Relaxed structures from a DFT study of the gas-phase oxidative addition Rh(acac)(CO) + HI → RhH(acac)I(CO); acac: acetylacetonate

They can include metastable forms and fragments. Learned potentials proposed many of the starting structures.

A free molecule (6 C, 8 H, 1 I, 3 O and 1 Rh atoms, singlet), relaxed in ωB97X-D3(BJ):
19
pbc="F F F"
Rh 0.251 -0.539 -1.995
C -2.643 1.074 0.743
H -3.459 0.367 0.527
H -2.632 1.307 1.815
H -2.847 1.989 0.166
C -1.343 0.478 0.267
O -1.325 0.181 -0.973
C -0.289 0.288 1.177
H -0.456 0.6 2.207
C 0.942 -0.316 0.878
C 1.957 -0.524 1.975
H 2.183 -1.598 2.055
H 2.892 -0.012 1.7
H 1.606 -0.151 2.946
O 1.314 -0.741 -0.267
C 1.652 -1.214 -3.034
O 2.514 -1.596 -3.663
H 0.8 0.799 -2.362
I -1.117 -0.391 -4.163

The reactants' complex (6 C, 8 H, 1 I, 3 O and 1 Rh atoms, singlet), relaxed in ωB97X-D3(BJ):
19
pbc="F F F"
Rh -1.079 -0.439 1.724
C 1.293 2.66 -0.096
H 1.812 2.747 -1.06
H 2.018 2.783 0.723
H 0.553 3.47 -0.003
C 0.59 1.331 0.066
O -0.029 1.199 1.164
C 0.672 0.381 -0.973
H 1.249 0.659 -1.856
C 0.078 -0.888 -0.969
C 0.257 -1.796 -2.163
H -0.734 -2.041 -2.578
H 0.876 -1.343 -2.949
H 0.719 -2.739 -1.833
O -0.627 -1.381 -0.027
C -1.496 0.39 3.306
O -1.749 0.919 4.291
I -2.383 -2.587 2.311
H -2.019 -3.326 0.923
